Relaxed structures: Cmcm ZrSi2(010) on Pmc21 AlGaN2(100) [wurtzite (11-20)]

2 cells of ZrSi2(010) on 1 of AlGaN2(100), with [10-1] along [001]; the film is strained by +4.7% and −2.1% in the plane and −0.6% along its normal. The learned potential PET-MAD placed the film on the substrate, for up to three pairs of terminations. DFT then relaxed up to 6 Å on each side of the interface, with the rest of the substrate held and the rest of the film rigid, and the same atoms of each slab alone.

The strained slab of Cmcm ZrSi2(010) alone (16 Si and 8 Zr atoms), relaxed in r2SCAN+rVV10:
24
Lattice="5.0877 0 0 0 5.4351 0 0 0 25.6" pbc="T T F"
Zr 0.424 1.34 6.571
Zr 2.968 4.058 6.571
Si 2.968 1.34 6.984
Si 0.424 4.058 6.984
Si 4.239 2.698 8.636
Si 1.695 5.416 8.636
Zr 1.695 2.698 9.508
Zr 4.239 5.415 9.508
Si 0.423 1.34 11.622
Si 2.966 1.335 11.628
Si 0.422 4.053 11.628
Si 2.967 4.058 11.622
Zr 4.234 2.698 13.75
Zr 1.69 5.416 13.75
Si 1.69 2.698 14.543
Si 4.234 5.415 14.543
Si 0.413 1.341 16.075
Si 2.956 4.058 16.075
Zr 2.961 1.337 16.832
Zr 0.418 4.055 16.832
Si 4.29 0.097 18.988
Si 4.295 2.574 18.985
Si 1.746 2.814 18.988
Si 1.752 5.292 18.985

The interface (12 Al, 12 Ga, 24 N, 16 Si and 8 Zr atoms), relaxed in r2SCAN+rVV10:
72
Lattice="5.0877 0 0 0 5.4351 0 0 0 44.8" pbc="T T F"
N 0.616 0.947 6.558
N 3.158 4.485 6.558
Ga 2.424 0.736 6.737
Ga 4.968 4.695 6.737
Al 0.004 1.836 8.065
N 3.204 1.845 8.09
N 0.656 3.588 8.091
Al 2.545 3.597 8.064
Ga 2.541 0.906 9.691
N 0.579 0.953 9.667
N 3.122 4.481 9.666
Ga 5.083 4.528 9.691
N 3.194 1.85 11.24
Al 5.086 1.818 11.242
N 0.649 3.585 11.241
Al 2.541 3.617 11.242
N 0.58 0.944 12.81
Ga 2.542 0.915 12.81
N 3.124 4.491 12.81
Ga 5.086 4.52 12.81
Al 0 1.816 14.38
N 3.199 1.854 14.38
N 0.655 3.581 14.38
Al 2.544 3.619 14.38
N 0.58 0.944 15.951
Ga 2.542 0.915 15.951
N 3.124 4.491 15.951
Ga 5.086 4.52 15.951
Al 0 1.816 17.522
N 3.199 1.854 17.522
N 0.655 3.581 17.522
Al 2.544 3.619 17.522
N 0.584 0.94 19.093
Ga 2.542 0.915 19.088
N 3.128 4.495 19.093
Ga 5.086 4.52 19.088
Al 5.087 1.816 20.66
N 3.196 1.852 20.657
N 0.653 3.582 20.656
Al 2.543 3.618 20.659
N 0.591 0.925 22.233
Ga 2.543 0.916 22.23
N 3.137 4.51 22.231
Ga 5.087 4.518 22.23
N 3.218 1.885 23.738
N 0.678 3.552 23.739
Al 5.087 1.809 23.774
Al 2.549 3.621 23.771
Zr 2.928 1.332 25.823
Zr 0.389 4.099 25.822
Si 0.38 1.355 26.436
Si 2.927 4.073 26.448
Si 4.191 0.014 28.033
Si 1.641 2.721 28.021
Zr 1.646 0.003 28.845
Zr 4.185 2.724 28.836
Si 0.37 1.362 30.966
Si 2.915 1.366 30.96
Si 0.371 4.084 30.96
Si 2.914 4.079 30.966
Zr 4.182 0.007 33.088
Zr 1.638 2.724 33.088
Si 1.638 0.006 33.88
Si 4.182 2.724 33.88
Si 2.905 1.367 35.413
Si 0.361 4.084 35.413
Zr 0.366 1.363 36.17
Zr 2.91 4.081 36.17
Si 1.694 0.123 38.326
Si 1.7 2.6 38.323
Si 4.238 2.84 38.326
Si 4.244 5.318 38.323

The interface (12 Al, 12 Ga, 24 N, 16 Si and 8 Zr atoms), relaxed in r2SCAN+rVV10:
72
Lattice="5.0877 0 0 0 5.4351 0 0 0 44.8" pbc="T T F"
N 3.234 1.844 6.615
N 0.689 3.591 6.615
Al 4.994 1.993 6.827
Al 2.449 3.441 6.83
Ga 2.554 0.9 8.132
Ga 0.01 4.534 8.133
N 0.597 0.937 8.183
N 3.14 4.497 8.185
N 3.195 1.841 9.749
N 0.65 3.593 9.749
Al 0.003 1.819 9.774
Al 2.546 3.615 9.775
N 0.588 0.94 11.327
Ga 2.547 0.913 11.323
Ga 0.003 4.521 11.323
N 3.132 4.494 11.327
Al 0 1.816 12.892
N 3.199 1.854 12.892
N 0.655 3.581 12.892
Al 2.544 3.619 12.892
N 0.58 0.944 14.463
Ga 2.542 0.915 14.463
N 3.124 4.491 14.463
Ga 5.086 4.52 14.463
Al 0 1.816 16.034
N 3.199 1.854 16.034
N 0.655 3.581 16.034
Al 2.544 3.619 16.034
N 0.58 0.944 17.604
Ga 2.542 0.915 17.604
N 3.124 4.491 17.604
Ga 5.086 4.52 17.604
N 3.195 1.848 19.169
Al 5.086 1.819 19.179
N 0.65 3.587 19.17
Al 2.541 3.616 19.178
Ga 2.534 0.901 20.727
Ga 5.076 4.532 20.732
N 0.58 0.95 20.757
N 3.121 4.484 20.758
N 3.207 1.839 22.272
Al 5.087 1.843 22.333
N 0.651 3.598 22.281
Al 2.531 3.589 22.33
Ga 2.594 0.912 23.835
N 0.609 0.99 23.899
N 3.12 4.435 23.903
Ga 0.02 4.52 23.854
Si 0.419 1.315 25.71
Si 2.948 3.965 25.681
Si 3.061 1.527 26.009
Si 0.569 3.881 26.005
Zr 1.77 0.039 27.891
Zr 4.319 2.768 27.996
Si 4.317 0.048 28.768
Si 1.772 2.762 28.787
Si 0.502 1.403 30.298
Si 3.046 4.121 30.298
Zr 3.048 1.405 31.095
Zr 0.504 4.122 31.095
Si 1.776 0.046 33.217
Si 4.319 0.042 33.222
Si 1.776 2.759 33.222
Si 4.32 2.764 33.217
Zr 0.501 1.403 35.321
Zr 3.045 4.121 35.321
Si 3.044 1.403 36.216
Si 0.5 4.121 36.216
Si 1.772 0.044 37.876
Si 4.316 2.762 37.876
Zr 4.314 0.044 38.232
Zr 1.771 2.761 38.232

The strained slab of Cmcm ZrSi2(010) alone (16 Si and 8 Zr atoms), relaxed in r2SCAN+rVV10:
24
Lattice="5.0877 0 0 0 5.4351 0 0 0 25.6" pbc="T T F"
Si 3.078 1.252 6.576
Si 0.544 1.517 6.564
Si 0.534 3.97 6.576
Si 3.088 4.234 6.564
Zr 1.752 0.036 8.784
Zr 4.296 2.754 8.784
Si 4.291 0.04 9.484
Si 1.747 2.757 9.484
Si 0.478 1.393 11.056
Si 3.022 4.111 11.056
Zr 3.023 1.395 11.853
Zr 0.479 4.112 11.853
Si 1.752 0.036 13.974
Si 4.295 0.032 13.98
Si 1.751 2.749 13.98
Si 4.296 2.754 13.974
Zr 0.476 1.393 16.078
Zr 3.02 4.11 16.078
Si 3.02 1.393 16.974
Si 0.476 4.111 16.974
Si 1.748 0.034 18.634
Si 4.292 2.752 18.634
Zr 4.29 0.034 18.99
Zr 1.746 2.751 18.99
